Relaxed structures: I-42d AgGaTe2(101) on C2/m HgCdO2(100)

2 cells of AgGaTe2(101) on 4 of HgCdO2(100), with [010] along [001]; the film is strained by +2.3% and +1.7% in the plane and −2.1% along its normal. The learned potential PET-MAD placed the film on the substrate, for up to three pairs of terminations. DFT then relaxed up to 6 Å on each side of the interface, with the rest of the substrate held and the rest of the film rigid, and the same atoms of each slab alone.

The interface (16 Ag, 32 Cd, 16 Ga, 32 Hg, 64 O and 32 Te atoms), relaxed in r2SCAN+rVV10:
192
Lattice="0 6.4658 0 -13.853 0 0 0 0 57.6" pbc="T T F"
O -12.12 3.6 6.861
O -8.657 3.6 6.861
O -5.194 3.6 6.861
O -1.731 3.6 6.861
Hg -12.12 5.488 7.386
Hg -8.657 5.488 7.386
Hg -5.194 5.488 7.386
Hg -1.73 5.488 7.386
Cd -10.39 2.368 7.493
Cd -6.927 2.368 7.493
Cd -3.464 2.368 7.493
Cd 0 2.368 7.493
O -12.122 0.922 7.937
O -8.659 0.922 7.937
O -5.196 0.922 7.937
O -1.732 0.922 7.937
O -10.389 2.713 9.738
O -6.926 2.713 9.738
O -3.463 2.713 9.738
O 0.001 2.713 9.738
Cd -12.122 1.331 10.272
Cd -8.659 1.331 10.272
Cd -5.196 1.331 10.272
Cd -1.732 1.331 10.272
Hg -10.39 4.574 10.35
Hg -6.926 4.574 10.35
Hg -3.463 4.574 10.35
Hg 0 4.574 10.35
O -10.391 6.443 10.944
O -6.928 6.443 10.944
O -3.465 6.443 10.944
O -0.002 6.443 10.944
O -12.121 1.889 12.513
O -8.658 1.889 12.513
O -5.195 1.889 12.513
O -1.732 1.889 12.513
Cd -10.39 0.526 13.198
Cd -6.927 0.526 13.198
Cd -3.463 0.526 13.198
Cd 0 0.526 13.198
Hg -12.121 3.759 13.198
Hg -8.658 3.759 13.198
Hg -5.195 3.759 13.198
Hg -1.732 3.759 13.198
O -12.121 5.628 13.884
O -8.658 5.628 13.884
O -5.195 5.628 13.884
O -1.732 5.628 13.884
O -10.39 1.137 15.427
O -6.927 1.137 15.427
O -3.463 1.137 15.427
O 0 1.137 15.427
Hg -10.39 3.007 16.112
Hg -6.927 3.007 16.112
Hg -3.463 3.007 16.112
Hg 0 3.007 16.112
Cd -12.121 6.24 16.112
Cd -8.658 6.24 16.112
Cd -5.195 6.24 16.112
Cd -1.732 6.24 16.112
O -10.39 4.877 16.798
O -6.927 4.877 16.798
O -3.463 4.877 16.798
O 0 4.877 16.798
O -12.121 0.385 18.341
O -8.658 0.385 18.341
O -5.195 0.385 18.341
O -1.732 0.385 18.341
Hg -12.121 2.255 19.026
Hg -8.658 2.255 19.026
Hg -5.195 2.255 19.026
Hg -1.732 2.255 19.026
Cd -10.39 5.488 19.026
Cd -6.927 5.488 19.026
Cd -3.463 5.488 19.026
Cd 0 5.488 19.026
O -12.121 4.125 19.712
O -8.658 4.125 19.712
O -5.195 4.125 19.712
O -1.732 4.125 19.712
O -10.39 6.099 21.255
O -6.927 6.099 21.255
O -3.463 6.099 21.255
O 0 6.099 21.255
Hg -10.39 1.503 21.94
Hg -6.927 1.503 21.94
Hg -3.463 1.503 21.94
Hg 0 1.503 21.94
Cd -12.121 4.736 21.94
Cd -8.658 4.736 21.94
Cd -5.195 4.736 21.94
Cd -1.732 4.736 21.94
O -10.39 3.373 22.626
O -6.927 3.373 22.626
O -3.463 3.373 22.626
O 0 3.373 22.626
O -12.056 5.133 24.206
O -8.735 5.19 24.218
O -1.66 5.448 24.172
O -5.242 5.454 24.152
Hg -12.126 0.532 24.802
Hg -5.141 0.857 24.802
Cd -0.013 3.904 24.838
Cd -6.913 3.953 24.81
Cd -3.453 4.205 24.815
Hg -8.651 0.58 24.859
Hg -1.783 0.841 24.855
Cd -10.39 3.725 24.887
O -12.193 2.39 25.427
O -5.073 2.739 25.399
O -8.575 2.445 25.487
O -1.872 2.72 25.479
O -6.978 4.494 27.04
O -13.706 4.398 27.072
O -3.477 4.961 27.146
O -10.432 3.732 27.26
Cd -5.062 3.395 27.556
Cd -1.813 3.369 27.642
Hg -0.165 6.308 27.568
Hg -6.683 6.38 27.582
Cd -12.336 2.619 27.686
Cd -8.389 2.9 27.695
Hg -10.805 5.505 28.014
O -0.426 1.72 28.119
O -6.44 1.794 28.076
Hg -3.438 0.263 28.406
O -11.351 0.759 28.813
O -3.518 2.397 28.946
Te -1.754 5.154 30.247
Te -8.544 1.846 30.297
Ga -10.932 0.931 30.644
Ga -3.705 3.302 30.573
Te -5.812 4.995 30.835
Te -13.112 2.229 31.195
Ga -7.984 3.849 31.862
Ga -1.093 0.546 32.036
Te -10.157 5.362 32.318
Te -3.237 1.908 32.695
Ag -5.476 0.231 33.076
Ag -12.166 3.734 33.295
Te -7.349 2.266 33.919
Te -0.397 5.431 34
Ag -9.43 0.45 34.547
Ag -2.499 3.75 34.657
Te -11.595 2.079 35.401
Te -4.668 5.312 35.401
Ga -13.632 0.484 36.021
Ga -6.705 3.717 36.021
Te -1.893 1.943 36.691
Te -8.819 5.176 36.691
Ga -4.001 0.481 37.365
Ga -10.928 3.714 37.365
Te -6.029 2.083 37.985
Te -12.955 5.316 37.985
Ag -8.203 0.511 38.723
Ag -1.276 3.744 38.723
Te -10.294 2.203 39.431
Te -3.368 5.436 39.431
Ag -12.393 0.519 40.14
Ag -5.466 3.752 40.14
Te -0.723 2.079 40.882
Te -7.649 5.312 40.882
Ga -2.76 0.484 41.502
Ga -9.687 3.717 41.502
Te -4.874 1.943 42.172
Te -11.8 5.176 42.172
Ga -6.983 0.481 42.846
Ga -0.056 3.714 42.846
Te -9.01 2.083 43.466
Te -2.083 5.316 43.466
Ag -11.184 0.511 44.204
Ag -4.258 3.744 44.204
Te -13.275 2.203 44.912
Te -6.349 5.436 44.912
Ag -1.521 0.519 45.621
Ag -8.447 3.752 45.621
Te -3.678 2.081 46.369
Te -10.604 5.314 46.369
Ga -5.69 0.471 46.982
Ga -12.616 3.704 46.982
Te -7.834 1.916 47.633
Te -0.908 5.149 47.633
Ga -9.914 0.404 48.409
Ga -2.987 3.637 48.409
Te -12.076 1.936 48.889
Te -5.149 5.168 48.889
Ag -0.871 0.86 49.27
Ag -7.797 4.093 49.27
Ag -3.724 0.62 49.995
Ag -10.65 3.853 49.995
Te -2.285 2.686 50.72
Te -9.212 5.919 50.72

The strained slab of I-42d AgGaTe2(101) alone (16 Ag, 16 Ga and 32 Te atoms), relaxed in r2SCAN+rVV10:
64
Lattice="0 6.4658 0 -13.853 0 0 0 0 34.56" pbc="T T F"
Te -8.634 1.992 6.93
Te -1.708 5.224 6.931
Te -12.85 1.95 7.884
Te -5.924 5.183 7.884
Ga -10.534 0.833 8.162
Ga -3.608 4.066 8.163
Ga -0.975 0.443 8.772
Ga -7.902 3.676 8.771
Te -3.14 1.911 9.483
Te -10.066 5.144 9.483
Ag -5.391 0.32 10.093
Ag -12.317 3.553 10.093
Te -7.325 2.183 10.872
Te -0.398 5.415 10.872
Ag -9.413 0.451 11.534
Ag -2.486 3.684 11.534
Te -11.585 2.033 12.325
Te -4.658 5.265 12.325
Ga -13.622 0.438 12.944
Ga -6.696 3.671 12.944
Te -1.883 1.896 13.614
Te -8.809 5.129 13.614
Ga -3.992 0.434 14.288
Ga -10.918 3.667 14.288
Te -6.019 2.037 14.908
Te -12.945 5.27 14.908
Ag -8.193 0.464 15.646
Ag -1.267 3.697 15.646
Te -10.284 2.156 16.355
Te -3.358 5.389 16.355
Ag -12.383 0.472 17.063
Ag -5.456 3.705 17.063
Te -0.713 2.033 17.806
Te -7.64 5.265 17.806
Ga -2.751 0.438 18.425
Ga -9.677 3.671 18.425
Te -4.864 1.896 19.096
Te -11.791 5.129 19.096
Ga -6.973 0.434 19.769
Ga -0.046 3.667 19.769
Te -9 2.037 20.389
Te -2.074 5.27 20.389
Ag -11.175 0.464 21.127
Ag -4.248 3.697 21.127
Te -13.266 2.156 21.836
Te -6.339 5.389 21.836
Ag -1.511 0.472 22.544
Ag -8.438 3.705 22.544
Te -3.668 2.035 23.293
Te -10.594 5.268 23.293
Ga -5.68 0.424 23.906
Ga -12.607 3.657 23.906
Te -7.825 1.869 24.557
Te -0.898 5.102 24.557
Ga -9.904 0.357 25.332
Ga -2.978 3.59 25.332
Te -12.066 1.889 25.813
Te -5.139 5.122 25.813
Ag -0.861 0.814 26.193
Ag -7.788 4.046 26.193
Ag -3.714 0.574 26.919
Ag -10.64 3.807 26.919
Te -2.276 2.64 27.644
Te -9.202 5.873 27.644

The interface (16 Ag, 32 Cd, 16 Ga, 32 Hg, 64 O and 32 Te atoms), relaxed in r2SCAN+rVV10:
192
Lattice="0 6.4658 0 -13.853 0 0 0 0 57.6" pbc="T T F"
O -12.12 3.6 6.744
O -8.657 3.6 6.744
O -5.194 3.6 6.744
O -1.731 3.6 6.744
Hg -12.12 5.488 7.268
Hg -8.657 5.488 7.268
Hg -5.194 5.488 7.268
Hg -1.73 5.488 7.268
Cd -10.39 2.368 7.376
Cd -6.927 2.368 7.376
Cd -3.464 2.368 7.376
Cd 0 2.368 7.376
O -12.122 0.922 7.819
O -8.659 0.922 7.819
O -5.196 0.922 7.819
O -1.732 0.922 7.819
O -10.389 2.713 9.621
O -6.926 2.713 9.621
O -3.463 2.713 9.621
O 0.001 2.713 9.621
Cd -12.122 1.331 10.155
Cd -8.659 1.331 10.155
Cd -5.196 1.331 10.155
Cd -1.732 1.331 10.155
Hg -10.39 4.574 10.233
Hg -6.926 4.574 10.233
Hg -3.463 4.574 10.233
Hg 0 4.574 10.233
O -10.391 6.443 10.826
O -6.928 6.443 10.826
O -3.465 6.443 10.826
O -0.002 6.443 10.826
O -12.121 1.889 12.396
O -8.658 1.889 12.396
O -5.195 1.889 12.396
O -1.732 1.889 12.396
Cd -10.39 0.526 13.081
Cd -6.927 0.526 13.081
Cd -3.463 0.526 13.081
Cd 0 0.526 13.081
Hg -12.121 3.759 13.081
Hg -8.658 3.759 13.081
Hg -5.195 3.759 13.081
Hg -1.732 3.759 13.081
O -12.121 5.628 13.767
O -8.658 5.628 13.767
O -5.195 5.628 13.767
O -1.732 5.628 13.767
O -10.39 1.137 15.309
O -6.927 1.137 15.309
O -3.463 1.137 15.309
O 0 1.137 15.309
Hg -10.39 3.007 15.995
Hg -6.927 3.007 15.995
Hg -3.463 3.007 15.995
Hg 0 3.007 15.995
Cd -12.121 6.24 15.995
Cd -8.658 6.24 15.995
Cd -5.195 6.24 15.995
Cd -1.732 6.24 15.995
O -10.39 4.877 16.681
O -6.927 4.877 16.681
O -3.463 4.877 16.681
O 0 4.877 16.681
O -12.121 0.385 18.224
O -8.658 0.385 18.224
O -5.195 0.385 18.224
O -1.732 0.385 18.224
Hg -12.121 2.255 18.909
Hg -8.658 2.255 18.909
Hg -5.195 2.255 18.909
Hg -1.732 2.255 18.909
Cd -10.39 5.488 18.909
Cd -6.927 5.488 18.909
Cd -3.463 5.488 18.909
Cd 0 5.488 18.909
O -12.121 4.125 19.595
O -8.658 4.125 19.595
O -5.195 4.125 19.595
O -1.732 4.125 19.595
O -10.39 6.099 21.137
O -6.927 6.099 21.137
O -3.463 6.099 21.137
O 0 6.099 21.137
Hg -10.39 1.503 21.823
Hg -6.927 1.503 21.823
Hg -3.463 1.503 21.823
Hg 0 1.503 21.823
Cd -12.121 4.736 21.823
Cd -8.658 4.736 21.823
Cd -5.195 4.736 21.823
Cd -1.732 4.736 21.823
O -10.39 3.373 22.509
O -6.927 3.373 22.509
O -3.463 3.373 22.509
O 0 3.373 22.509
O -12.135 5.239 24.081
O -1.708 5.247 24.076
O -8.684 5.323 24.064
O -5.19 5.343 24.069
Hg -12.105 0.648 24.674
Hg -8.643 0.723 24.702
Hg -5.216 0.737 24.729
Hg -1.754 0.658 24.655
Cd -13.85 3.853 24.742
Cd -6.934 4.008 24.733
Cd -3.486 3.954 24.732
Cd -10.377 3.925 24.75
O -1.802 2.531 25.24
O -12.075 2.515 25.279
O -8.601 2.587 25.331
O -5.242 2.6 25.371
O -3.43 4.398 27.033
O -6.98 4.556 27.028
O -13.843 4.164 27.066
O -10.422 4.343 27.072
Cd -12.085 2.813 27.541
Cd -1.785 2.87 27.482
Hg -0.055 6.084 27.483
Cd -8.625 3.047 27.557
Cd -5.244 3.118 27.566
Hg -10.326 6.241 27.634
Hg -3.494 6.278 27.694
Hg -6.959 6.424 27.778
O -0.087 1.528 27.855
O -10.247 1.679 28.11
O -3.549 1.727 28.22
O -6.922 1.852 28.455
Ag -3.998 2.62 30.332
Te -5.513 4.818 30.31
Te -12.616 1.748 30.429
Ag -6.925 2.358 30.732
Ag -11.085 6.07 30.717
Ag -0.105 6.25 31.71
Te -9.509 4.217 31.823
Te -2.666 0.964 31.964
Ga -11.564 2.675 32.575
Ga -4.763 5.89 32.56
Te -6.832 1.012 33.123
Te -13.71 4.126 33.316
Ga -8.889 5.922 33.797
Ga -2.031 2.706 33.864
Te -10.893 1.049 34.525
Te -4.029 4.311 34.52
Ag -6.192 2.774 35.232
Ag -13.118 6.007 35.232
Te -1.356 1.233 35.94
Te -8.283 4.466 35.94
Ag -10.381 2.782 36.649
Ag -3.455 6.015 36.649
Te -5.638 1.109 37.391
Te -12.565 4.342 37.391
Ga -0.749 2.747 38.011
Ga -7.676 5.98 38.011
Te -9.789 0.973 38.681
Te -2.863 4.206 38.681
Ga -4.971 2.744 39.354
Ga -11.898 5.977 39.354
Te -0.072 1.113 39.975
Te -6.999 4.346 39.975
Ag -9.173 2.774 40.713
Ag -2.247 6.007 40.713
Te -4.338 1.233 41.421
Te -11.264 4.466 41.421
Ag -13.363 2.782 42.13
Ag -6.436 6.015 42.13
Te -8.619 1.109 42.872
Te -1.693 4.342 42.872
Ga -3.73 2.747 43.492
Ga -10.657 5.98 43.492
Te -12.771 0.973 44.162
Te -5.844 4.206 44.162
Ga -7.953 2.744 44.836
Ga -1.026 5.977 44.836
Te -3.054 1.113 45.456
Te -9.98 4.346 45.456
Ag -12.159 2.784 46.22
Ag -5.232 6.017 46.22
Te -7.316 1.262 46.91
Te -0.389 4.495 46.91
Ag -2.329 2.653 47.681
Ag -9.256 5.886 47.681
Te -11.515 0.998 48.277
Te -4.588 4.231 48.277
Ga -6.74 2.76 49.017
Ga -13.666 5.993 49.017
Ga -11.027 3.14 49.638
Ga -4.101 6.373 49.638
Te -1.786 1.049 49.906
Te -8.713 4.282 49.906
Te -6.028 1.052 50.858
Te -12.955 4.285 50.858

The strained slab of I-42d AgGaTe2(101) alone (16 Ag, 16 Ga and 32 Te atoms), relaxed in r2SCAN+rVV10:
64
Lattice="0 6.4658 0 -13.853 0 0 0 0 34.56" pbc="T T F"
Te -12.38 1.697 6.935
Te -5.452 4.929 6.935
Ag -4.034 2.831 7.591
Ag -10.96 6.065 7.589
Ag -6.878 3.095 8.362
Ag -13.802 6.327 8.363
Te -2.594 0.955 8.741
Te -9.521 4.189 8.741
Ga -11.659 2.635 9.234
Ga -4.733 5.869 9.235
Te -6.802 0.924 10.002
Te -13.729 4.156 10.003
Ga -2.021 2.712 10.649
Ga -8.947 5.946 10.649
Te -10.957 1.087 11.273
Te -4.031 4.32 11.273
Ag -6.192 2.758 12.014
Ag -13.119 5.991 12.014
Te -1.357 1.217 12.723
Te -8.283 4.45 12.723
Ag -10.382 2.766 13.431
Ag -3.455 5.999 13.431
Te -5.639 1.093 14.174
Te -12.565 4.327 14.174
Ga -0.75 2.732 14.793
Ga -7.676 5.965 14.793
Te -9.79 0.957 15.464
Te -2.863 4.19 15.464
Ga -4.972 2.728 16.137
Ga -11.899 5.961 16.137
Te -0.073 1.098 16.757
Te -6.999 4.331 16.757
Ag -9.174 2.758 17.495
Ag -2.247 5.991 17.495
Te -4.338 1.217 18.204
Te -11.265 4.45 18.204
Ag -13.363 2.766 18.913
Ag -6.437 5.999 18.913
Te -8.62 1.093 19.655
Te -1.694 4.327 19.655
Ga -3.731 2.732 20.275
Ga -10.658 5.965 20.275
Te -12.771 0.957 20.945
Te -5.845 4.19 20.945
Ga -7.953 2.728 21.618
Ga -1.027 5.961 21.618
Te -3.054 1.098 22.238
Te -9.981 4.331 22.238
Ag -12.16 2.768 23.003
Ag -5.233 6.001 23.003
Te -7.316 1.246 23.693
Te -0.39 4.479 23.693
Ag -2.33 2.637 24.464
Ag -9.257 5.87 24.464
Te -11.516 0.982 25.06
Te -4.589 4.215 25.06
Ga -6.741 2.745 25.8
Ga -13.667 5.978 25.8
Ga -11.028 3.125 26.421
Ga -4.102 6.358 26.421
Te -1.787 1.034 26.689
Te -8.714 4.266 26.689
Te -6.029 1.036 27.641
Te -12.955 4.269 27.641
